Relaxed structures: monolayer antimonene on In(001)

The learned potential PET-MAD placed the sheet on the contact. DFT then relaxed the sheet and the contact's outer planes.

The sheet on a slab of the contact (In88Sb32), relaxed in r2SCAN+rVV10:
120
Lattice="-4.0706 14.1011 0 -16.2825 0 0 0 0 26.2508" pbc="T T F"
In -8.141 0 6.96
In -11.287 0.641 6.96
In -14.432 1.282 6.96
In -1.295 1.923 6.96
In -4.441 2.564 6.96
In -7.586 3.205 6.96
In -10.732 3.846 6.96
In -13.877 4.487 6.96
In -17.023 5.128 6.96
In -3.886 5.769 6.96
In -7.031 6.41 6.96
In -10.177 7.051 6.96
In -13.322 7.692 6.96
In -16.468 8.332 6.96
In -3.33 8.973 6.96
In -6.476 9.614 6.96
In -9.621 10.255 6.96
In -12.767 10.896 6.96
In -15.912 11.537 6.96
In -19.058 12.178 6.96
In -5.921 12.819 6.96
In -9.066 13.46 6.96
In 0 0 9.425
In -3.146 0.641 9.425
In -6.291 1.282 9.425
In -9.436 1.923 9.425
In -12.582 2.564 9.425
In -15.727 3.205 9.425
In -2.59 3.846 9.425
In -5.736 4.487 9.425
In -8.881 5.128 9.425
In -12.027 5.769 9.425
In -15.172 6.41 9.425
In -2.035 7.051 9.425
In -5.181 7.692 9.425
In -8.326 8.332 9.425
In -11.472 8.973 9.425
In -14.617 9.614 9.425
In -17.763 10.255 9.425
In -4.626 10.896 9.425
In -7.771 11.537 9.425
In -10.917 12.178 9.425
In -14.062 12.819 9.425
In -17.208 13.46 9.425
In -8.141 0 11.88
In -11.287 0.641 11.88
In -14.432 1.282 11.88
In -1.295 1.923 11.88
In -4.441 2.564 11.88
In -7.586 3.205 11.88
In -10.732 3.846 11.88
In -13.877 4.487 11.88
In -17.023 5.128 11.88
In -3.886 5.769 11.88
In -7.031 6.41 11.88
In -10.177 7.051 11.88
In -13.322 7.692 11.88
In -16.468 8.332 11.88
In -3.33 8.973 11.88
In -6.476 9.614 11.88
In -9.621 10.255 11.88
In -12.767 10.896 11.88
In -15.912 11.537 11.88
In -19.058 12.178 11.88
In -5.921 12.819 11.88
In -9.066 13.46 11.88
In -0.029 0.075 14.37
In -3.169 0.696 14.39
In -6.335 1.223 14.377
In -9.45 1.875 14.438
In -12.555 2.557 14.437
In -15.686 3.243 14.368
In -2.575 3.872 14.357
In -5.725 4.469 14.391
In -8.928 5.069 14.378
In -12.084 5.757 14.426
In -18.292 7.094 14.386
In -5.141 7.663 14.357
In -8.267 8.243 14.38
In -11.46 8.916 14.395
In -14.66 9.63 14.387
In -17.807 10.327 14.404
In -4.636 10.974 14.386
In -7.77 11.472 14.361
In -10.874 12.092 14.401
In -14.014 12.781 14.405
In -17.201 13.485 14.373
In -15.189 6.451 14.452
Sb -5.142 2.417 17.387
Sb -1.043 2.411 17.422
Sb -7.191 5.933 17.372
Sb -5.132 9.443 17.396
Sb -9.258 9.467 17.41
Sb -19.343 12.971 17.443
Sb -7.179 12.991 17.369
Sb -3.086 5.923 17.454
Sb -11.294 12.995 17.548
Sb -9.255 2.403 17.644
Sb -11.278 5.909 17.625
Sb -17.33 9.427 17.564
Sb -13.289 9.443 17.562
Sb -15.316 12.988 17.588
Sb -13.279 2.406 17.673
Sb -15.318 5.918 17.679
Sb -1.07 0.039 19.028
Sb -5.101 0.078 19.048
Sb -5.162 7.093 19.044
Sb -7.181 10.629 19.004
Sb -7.112 3.629 19.08
Sb -3.101 3.554 19.063
Sb -9.153 7.147 19.085
Sb -3.146 10.622 19.088
Sb -13.323 0.006 19.215
Sb -9.221 0.042 19.25
Sb -15.398 3.523 19.233
Sb -17.427 7.082 19.208
Sb -15.316 10.629 19.201
Sb -11.223 10.633 19.153
Sb -11.255 3.592 19.301
Sb -13.276 7.137 19.258

The sheet on a slab of the contact (In110Sb32), relaxed in r2SCAN+rVV10:
142
Lattice="-4.0706 14.1011 0 -16.2825 0 0 0 0 28.7508" pbc="T T F"
In 0 0 7.021
In -3.146 0.641 7.021
In -6.291 1.282 7.021
In -9.436 1.923 7.021
In -12.582 2.564 7.021
In -15.727 3.205 7.021
In -2.59 3.846 7.021
In -5.736 4.487 7.021
In -8.881 5.128 7.021
In -12.027 5.769 7.021
In -15.172 6.41 7.021
In -2.035 7.051 7.021
In -5.181 7.692 7.021
In -8.326 8.332 7.021
In -11.472 8.973 7.021
In -14.617 9.614 7.021
In -17.763 10.255 7.021
In -4.626 10.896 7.021
In -7.771 11.537 7.021
In -10.917 12.178 7.021
In -14.062 12.819 7.021
In -17.208 13.46 7.021
In -8.141 0 9.465
In -11.287 0.641 9.465
In -14.432 1.282 9.465
In -1.295 1.923 9.465
In -4.441 2.564 9.465
In -7.586 3.205 9.465
In -10.732 3.846 9.465
In -13.877 4.487 9.465
In -17.023 5.128 9.465
In -3.886 5.769 9.465
In -7.031 6.41 9.465
In -10.177 7.051 9.465
In -13.322 7.692 9.465
In -16.468 8.332 9.465
In -3.33 8.973 9.465
In -6.476 9.614 9.465
In -9.621 10.255 9.465
In -12.767 10.896 9.465
In -15.912 11.537 9.465
In -19.058 12.178 9.465
In -5.921 12.819 9.465
In -9.066 13.46 9.465
In 0 0 11.903
In -3.146 0.641 11.903
In -6.291 1.282 11.903
In -9.436 1.923 11.903
In -12.582 2.564 11.903
In -15.727 3.205 11.903
In -2.59 3.846 11.903
In -5.736 4.487 11.903
In -8.881 5.128 11.903
In -12.027 5.769 11.903
In -15.172 6.41 11.903
In -2.035 7.051 11.903
In -5.181 7.692 11.903
In -8.326 8.332 11.903
In -11.472 8.973 11.903
In -14.617 9.614 11.903
In -17.763 10.255 11.903
In -4.626 10.896 11.903
In -7.771 11.537 11.903
In -10.917 12.178 11.903
In -14.062 12.819 11.903
In -17.208 13.46 11.903
In -8.141 0 14.39
In -11.287 0.641 14.39
In -14.432 1.282 14.39
In -1.295 1.923 14.39
In -4.441 2.564 14.39
In -7.586 3.205 14.39
In -10.732 3.846 14.39
In -13.877 4.487 14.39
In -17.023 5.128 14.39
In -3.886 5.769 14.39
In -7.031 6.41 14.39
In -10.177 7.051 14.39
In -13.322 7.692 14.39
In -16.468 8.332 14.39
In -3.33 8.973 14.39
In -6.476 9.614 14.39
In -9.621 10.255 14.39
In -12.767 10.896 14.39
In -15.912 11.537 14.39
In -19.058 12.178 14.39
In -5.921 12.819 14.39
In -9.066 13.46 14.39
In -12.577 2.488 16.834
In -15.222 6.346 16.85
In -11.469 8.999 16.845
In -14.025 12.779 16.838
In -3.213 0.664 16.873
In -6.315 1.37 16.889
In -9.436 1.975 16.893
In -15.675 3.131 16.874
In -2.553 3.825 16.884
In -5.765 4.523 16.867
In -8.913 5.214 16.857
In -12.053 5.815 16.905
In -2.038 7.003 16.912
In -5.143 7.701 16.888
In -8.306 8.37 16.86
In -14.615 9.616 16.906
In -17.835 10.207 16.863
In -4.676 10.889 16.912
In -7.762 11.584 16.911
In -10.886 12.216 16.876
In -17.15 13.399 16.872
In -4.094 14.066 16.89
Sb -10.233 0.327 19.8
Sb -14.343 0.362 19.818
Sb -8.147 3.806 19.814
Sb -12.274 3.873 19.799
Sb -14.302 7.401 19.815
Sb -10.196 7.369 19.767
Sb -16.342 10.926 19.788
Sb -12.259 10.899 19.8
Sb -6.144 0.27 19.946
Sb -4.113 3.844 19.943
Sb -2.078 0.299 19.975
Sb -16.388 3.877 19.963
Sb -6.16 7.359 20.014
Sb -8.196 10.867 20.041
Sb -2.13 7.375 20.078
Sb -4.153 10.877 20.07
Sb -12.268 1.512 21.438
Sb -10.197 5.008 21.414
Sb -12.222 8.54 21.438
Sb -8.224 1.467 21.492
Sb -14.27 5.059 21.476
Sb -16.273 8.623 21.498
Sb -18.308 12.146 21.496
Sb -14.293 12.079 21.452
Sb -16.315 1.52 21.571
Sb -4.132 1.489 21.573
Sb -6.193 4.963 21.572
Sb -8.27 8.468 21.598
Sb -10.308 12.012 21.582
Sb -2.128 5.001 21.661
Sb -4.175 8.531 21.705
Sb -6.188 12.085 21.665
